Relaxed structures: Im-3m Cs(100) on Cmcm YGe3(010)

2 cells of Cs(100) on 5 of YGe3(010), with [011] along [10-2]; the film is strained by +2.6% and −0.3% in the plane and −0.8% along its normal. The learned potential PET-MAD placed the film on the substrate, for up to three pairs of terminations. DFT then relaxed up to 6 Å on each side of the interface, with the rest of the substrate held and the rest of the film rigid, and the same atoms of each slab alone.

The interface (Cs8Ge60Y20), relaxed in r2SCAN+rVV10:
88
Lattice="-7.7725 3.9983 0 -3.8862 -7.9966 0 0 0 43.2" pbc="T T F"
Ge -6.801 -6.01 6.752
Ge -8.717 -3.993 6.772
Ge -4.83 -3.993 6.772
Ge -10.687 -2.011 6.752
Ge -6.801 -2.011 6.752
Ge -2.914 -2.011 6.752
Ge -8.717 0.005 6.772
Ge -4.83 0.005 6.772
Ge -0.944 0.005 6.772
Ge -6.801 1.987 6.752
Y -4.859 -6 9.219
Y -8.745 -2.002 9.219
Y -4.859 -2.002 9.219
Y -0.972 -2.002 9.219
Y -4.859 1.996 9.219
Ge -10.688 -4.002 10.093
Ge -6.801 -4.002 10.093
Ge -2.915 -4.002 10.093
Ge -6.801 -0.004 10.093
Ge -2.915 -0.004 10.093
Ge -8.744 -3.998 11.704
Ge -4.858 -3.998 11.704
Ge -8.744 0 11.704
Ge -4.858 0 11.704
Ge -0.972 0 11.704
Y -6.801 -5.997 12.667
Y -2.915 -5.998 12.667
Y -6.801 -1.999 12.667
Y -2.915 -1.999 12.667
Y -6.801 1.999 12.667
Ge -10.687 -3.998 14.909
Ge -6.801 -3.998 14.909
Ge -2.915 -3.998 14.909
Ge -6.801 0 14.909
Ge -2.915 0 14.909
Ge -4.858 -5.997 14.955
Ge -8.744 -1.999 14.955
Ge -4.858 -1.999 14.955
Ge -0.972 -1.999 14.955
Ge -4.858 1.999 14.955
Ge -4.858 -5.997 17.424
Ge -10.687 -3.998 17.378
Ge -6.801 -3.998 17.378
Ge -2.915 -3.998 17.378
Ge -8.744 -1.999 17.424
Ge -4.858 -1.999 17.424
Ge -0.972 -1.999 17.424
Ge -6.801 0 17.378
Ge -2.915 0 17.378
Ge -4.858 1.999 17.424
Y -8.744 -3.998 19.666
Y -4.858 -3.998 19.666
Y -8.744 0 19.666
Y -4.858 0 19.666
Y -0.972 0 19.666
Ge -6.801 -5.997 20.629
Ge -2.915 -5.998 20.629
Ge -6.801 -1.999 20.629
Ge -2.915 -1.999 20.629
Ge -6.801 1.999 20.629
Ge -4.852 -5.989 22.237
Ge -8.729 -2 22.245
Ge -4.866 -2.028 22.154
Ge -0.996 -1.989 22.232
Ge -4.832 1.982 22.22
Y -10.639 -4.025 22.985
Y -2.908 -3.963 23.176
Y -6.822 -0.009 23.154
Y -2.945 0.02 23.201
Y -6.797 -4.047 23.355
Ge -4.758 -1.979 24.777
Ge -10.454 -2.055 25.1
Ge -0.763 0.392 25.289
Ge -7.05 2.112 25.362
Ge -7.166 -1.965 25.64
Ge -8.903 -3.975 25.748
Ge -4.944 0.437 25.688
Ge -6.677 -6.169 25.784
Ge -8.534 0.066 25.783
Ge -4.65 -4.472 25.874
Cs -2.673 -1.574 27.734
Cs -10.493 -1.97 28.584
Cs -6.771 -4.059 28.675
Cs -6.357 1.038 28.799
Cs -6.88 -2.642 33.217
Cs -1.051 -0.643 33.217
Cs -2.994 -4.637 36.27
Cs -4.937 1.36 36.27

The strained slab of Im-3m Cs(100) alone (Cs8), relaxed in r2SCAN+rVV10:
8
Lattice="-7.7725 3.9983 0 -3.8862 -7.9966 0 0 0 22.4" pbc="T T F"
Cs -0.904 -1.285 6.533
Cs -6.732 -3.303 6.553
Cs -2.903 -5.316 9.685
Cs -4.836 0.675 9.663
Cs -6.81 -3.283 12.814
Cs -0.981 -1.284 12.814
Cs -2.924 -5.278 15.867
Cs -4.867 0.72 15.867

The interface (Cs8Ge60Y20), relaxed in r2SCAN+rVV10:
88
Lattice="-7.7725 3.9983 0 -3.8862 -7.9966 0 0 0 44.8" pbc="T T F"
Y -8.746 -3.995 6.896
Y -4.86 -3.995 6.896
Y -8.746 0.003 6.896
Y -4.86 0.003 6.896
Y -0.974 0.003 6.896
Ge -6.802 -5.997 7.413
Ge -2.916 -5.997 7.413
Ge -6.802 -1.998 7.413
Ge -2.916 -1.998 7.413
Ge -6.802 2 7.413
Ge -4.857 -5.997 9.129
Ge -8.743 -1.999 9.129
Ge -4.857 -1.999 9.129
Ge -8.743 1.999 9.129
Ge -4.857 1.999 9.129
Y -10.686 -4 10.114
Y -6.8 -4 10.114
Y -2.914 -4 10.114
Y -6.8 -0.002 10.114
Y -2.914 -0.002 10.114
Ge -6.801 -5.997 12.331
Ge -2.915 -5.998 12.331
Ge -6.801 -1.999 12.331
Ge -2.915 -1.999 12.331
Ge -6.801 1.999 12.331
Ge -8.744 -3.998 12.377
Ge -4.858 -3.998 12.377
Ge -8.744 0 12.377
Ge -4.858 0 12.377
Ge -0.972 0 12.377
Ge -6.801 -5.997 14.8
Ge -2.915 -5.998 14.8
Ge -8.744 -3.998 14.845
Ge -4.858 -3.998 14.845
Ge -6.801 -1.999 14.8
Ge -2.915 -1.999 14.8
Ge -8.744 0 14.845
Ge -4.858 0 14.845
Ge -0.972 0 14.845
Ge -6.801 1.999 14.8
Y -4.858 -5.997 17.088
Y -8.744 -1.999 17.088
Y -4.858 -1.999 17.088
Y -0.972 -1.999 17.088
Y -4.858 1.999 17.088
Ge -10.687 -3.998 18.051
Ge -6.801 -3.998 18.051
Ge -2.915 -3.998 18.051
Ge -6.801 0 18.051
Ge -2.915 0 18.051
Ge -8.744 -3.998 19.648
Ge -4.858 -3.998 19.648
Ge -8.744 0 19.648
Ge -4.858 0 19.648
Ge -0.972 0 19.648
Y -6.801 -5.997 20.611
Y -2.915 -5.998 20.611
Y -6.801 -1.999 20.611
Y -2.915 -1.999 20.611
Y -6.801 1.999 20.611
Ge -2.913 -3.998 22.841
Ge -4.853 -5.989 22.913
Ge -10.694 -4.005 22.853
Ge -6.807 -3.991 22.872
Ge -8.744 -1.973 22.928
Ge -4.857 -1.999 22.928
Ge -0.971 -1.982 22.936
Ge -6.792 -0.006 22.857
Ge -2.901 0.007 22.855
Ge -4.855 2.008 22.948
Ge -10.652 -3.993 25.3
Ge -6.811 -4.022 25.326
Ge -2.918 -3.989 25.31
Ge -6.795 0.046 25.306
Ge -2.948 0.027 25.302
Ge -4.839 -5.955 25.357
Ge -8.799 -1.989 25.372
Ge -4.8 -1.989 25.372
Ge -0.992 -2.028 25.386
Ge -4.86 2.005 25.418
Cs -6.793 -1.945 28.286
Cs -0.968 0.05 28.305
Cs -2.918 -3.822 31.471
Cs -4.859 2.176 31.461
Cs -6.79 -1.794 34.432
Cs -0.961 0.205 34.432
Cs -2.903 -3.789 37.486
Cs -4.847 2.208 37.486

The interface (Cs8Ge60Y20), relaxed in r2SCAN+rVV10:
88
Lattice="-7.7725 3.9983 0 -3.8862 -7.9966 0 0 0 43.2" pbc="T T F"
Ge -6.805 -5.998 6.625
Ge -2.919 -5.998 6.625
Ge -6.805 -2 6.625
Ge -2.919 -2 6.625
Ge -6.805 1.999 6.625
Ge -8.743 -3.998 6.655
Ge -4.857 -3.998 6.655
Ge -8.743 0 6.655
Ge -4.857 0 6.655
Ge -0.97 0 6.655
Ge -6.797 -5.99 9.111
Ge -2.911 -5.99 9.111
Ge -6.797 -1.992 9.111
Ge -2.911 -1.992 9.111
Ge -6.797 2.006 9.111
Ge -8.754 -4 9.158
Ge -4.867 -4 9.158
Ge -8.754 -0.002 9.158
Ge -4.867 -0.002 9.158
Ge -0.981 -0.002 9.158
Y -4.858 -5.997 11.42
Y -8.744 -1.999 11.42
Y -4.858 -1.999 11.42
Y -0.972 -1.999 11.42
Y -4.858 1.999 11.42
Ge -10.687 -3.998 12.384
Ge -6.801 -3.998 12.384
Ge -2.915 -3.998 12.384
Ge -6.801 0 12.384
Ge -2.915 0 12.384
Ge -8.744 -3.998 13.981
Ge -4.858 -3.998 13.981
Ge -8.744 0 13.981
Ge -4.858 0 13.981
Ge -0.972 0 13.981
Y -6.801 -5.997 14.944
Y -2.915 -5.998 14.944
Y -6.801 -1.999 14.944
Y -2.915 -1.999 14.944
Y -6.801 1.999 14.944
Ge -4.858 -5.997 17.232
Ge -10.687 -3.998 17.186
Ge -6.801 -3.998 17.186
Ge -2.915 -3.998 17.186
Ge -8.744 -1.999 17.232
Ge -4.858 -1.999 17.232
Ge -0.972 -1.999 17.232
Ge -6.801 0 17.186
Ge -2.915 0 17.186
Ge -4.858 1.999 17.232
Ge -4.858 -5.997 19.701
Ge -10.687 -3.998 19.655
Ge -6.801 -3.998 19.655
Ge -2.915 -3.998 19.655
Ge -8.744 -1.999 19.701
Ge -4.858 -1.999 19.701
Ge -0.972 -1.999 19.701
Ge -6.801 0 19.655
Ge -2.915 0 19.655
Ge -4.858 1.999 19.701
Y -8.746 -4.002 21.92
Y -4.856 -3.998 21.917
Y -8.742 0.004 21.92
Y -4.857 0.003 21.925
Y -0.973 -0.003 21.926
Ge -6.803 -5.999 22.895
Ge -10.684 -2.002 22.871
Ge -6.802 -1.998 22.866
Ge -2.909 -1.997 22.901
Ge -6.803 2.002 22.929
Ge -4.855 -6.006 24.536
Ge -8.742 -1.998 24.524
Ge -4.861 -1.994 24.538
Ge -0.978 -1.998 24.604
Ge -4.851 2.003 24.589
Y -10.677 -3.987 25.246
Y -6.785 -3.99 25.212
Y -2.932 -4.01 25.217
Y -6.805 -0.007 25.228
Y -2.918 0.002 25.243
Cs -1.184 -2.15 28.787
Cs -4.395 2.022 28.918
Cs -6.086 -1.948 29.238
Cs -3.65 -5.989 29.415
Cs -8.798 -4.02 33.336
Cs -2.968 -2.02 33.336
Cs -4.911 -6.015 36.389
Cs -6.854 -0.017 36.389
